Relaxed structures: RaN2

Biaxial strain was applied to RaN2 in the (010) plane. Positive strain is tensile. The atoms and the rest of the lattice relaxed, so that the only stress is the imposed one.

RaN2 (C2/c), relaxed in r2SCAN (VASP):
{"group": "C2/c", "cell": {"a": 7.351, "b": 4.521, "c": 7.538, "beta": 104.97}, "sites": [["N", "8f", 0.2035, 0.3518, 0.9566], ["Ra", "4e", 0, 0.2035, 0.25]]}

RaN2 (C2/c), relaxed in PBEsol (VASP):
{"group": "C2/c", "cell": {"a": 7.239, "b": 4.457, "c": 7.456, "beta": 104.88}, "sites": [["N", "8f", 0.2028, 0.3534, 0.9563], ["Ra", "4e", 0, 0.202, 0.25]]}

RaN2 (C2/c), -1.5% biaxial strain in the (010) plane, relaxed in r2SCAN (VASP):
{"group": "C2/c", "cell": {"a": 7.242, "b": 4.592, "c": 7.425, "beta": 104.98}, "sites": [["N", "8f", 0.2029, 0.3509, 0.9565], ["Ra", "4e", 0, 0.2051, 0.25]]}

RaN2 (C2/c), -1.5% biaxial strain in the (010) plane, relaxed in PBEsol (VASP):
{"group": "C2/c", "cell": {"a": 7.131, "b": 4.526, "c": 7.343, "beta": 104.88}, "sites": [["N", "8f", 0.2023, 0.3526, 0.9563], ["Ra", "4e", 0, 0.2035, 0.25]]}

RaN2 (C2/c), -0.75% biaxial strain in the (010) plane, relaxed in r2SCAN (VASP):
{"group": "C2/c", "cell": {"a": 7.297, "b": 4.556, "c": 7.482, "beta": 104.98}, "sites": [["N", "8f", 0.2032, 0.3514, 0.9566], ["Ra", "4e", 0, 0.2042, 0.25]]}

RaN2 (C2/c), -0.75% biaxial strain in the (010) plane, relaxed in PBEsol (VASP):
{"group": "C2/c", "cell": {"a": 7.186, "b": 4.488, "c": 7.399, "beta": 104.88}, "sites": [["N", "8f", 0.2026, 0.3531, 0.9563], ["Ra", "4e", 0, 0.2024, 0.25]]}

RaN2 (C2/c), +0.75% biaxial strain in the (010) plane, relaxed in r2SCAN (VASP):
{"group": "C2/c", "cell": {"a": 7.408, "b": 4.491, "c": 7.595, "beta": 104.98}, "sites": [["N", "8f", 0.2037, 0.352, 0.9566], ["Ra", "4e", 0, 0.203, 0.25]]}

RaN2 (C2/c), +0.75% biaxial strain in the (010) plane, relaxed in PBEsol (VASP):
{"group": "C2/c", "cell": {"a": 7.294, "b": 4.428, "c": 7.511, "beta": 104.88}, "sites": [["N", "8f", 0.203, 0.3536, 0.9563], ["Ra", "4e", 0, 0.2018, 0.25]]}

RaN2 (C2/c), +1.5% biaxial strain in the (010) plane, relaxed in r2SCAN (VASP):
{"group": "C2/c", "cell": {"a": 7.463, "b": 4.461, "c": 7.651, "beta": 104.98}, "sites": [["N", "8f", 0.2038, 0.3522, 0.9565], ["Ra", "4e", 0, 0.2026, 0.25]]}

RaN2 (C2/c), +1.5% biaxial strain in the (010) plane, relaxed in PBEsol (VASP):
{"group": "C2/c", "cell": {"a": 7.349, "b": 4.4, "c": 7.567, "beta": 104.88}, "sites": [["N", "8f", 0.2032, 0.3537, 0.9562], ["Ra", "4e", 0, 0.2016, 0.25]]}

RaN2 (C2/c), +1.5% biaxial strain in the (010) plane, other dimensions held, relaxed in r2SCAN (VASP):
{"group": "C2/c", "cell": {"a": 7.463, "b": 4.519, "c": 7.651, "beta": 104.98}, "sites": [["N", "8f", 0.2039, 0.3508, 0.9564], ["Ra", "4e", 0, 0.2062, 0.25]]}

RaN2 (C2/c), +1.5% biaxial strain in the (010) plane, other dimensions held, relaxed in PBEsol (VASP):
{"group": "C2/c", "cell": {"a": 7.349, "b": 4.457, "c": 7.567, "beta": 104.88}, "sites": [["N", "8f", 0.2033, 0.3525, 0.9561], ["Ra", "4e", 0, 0.2048, 0.25]]}
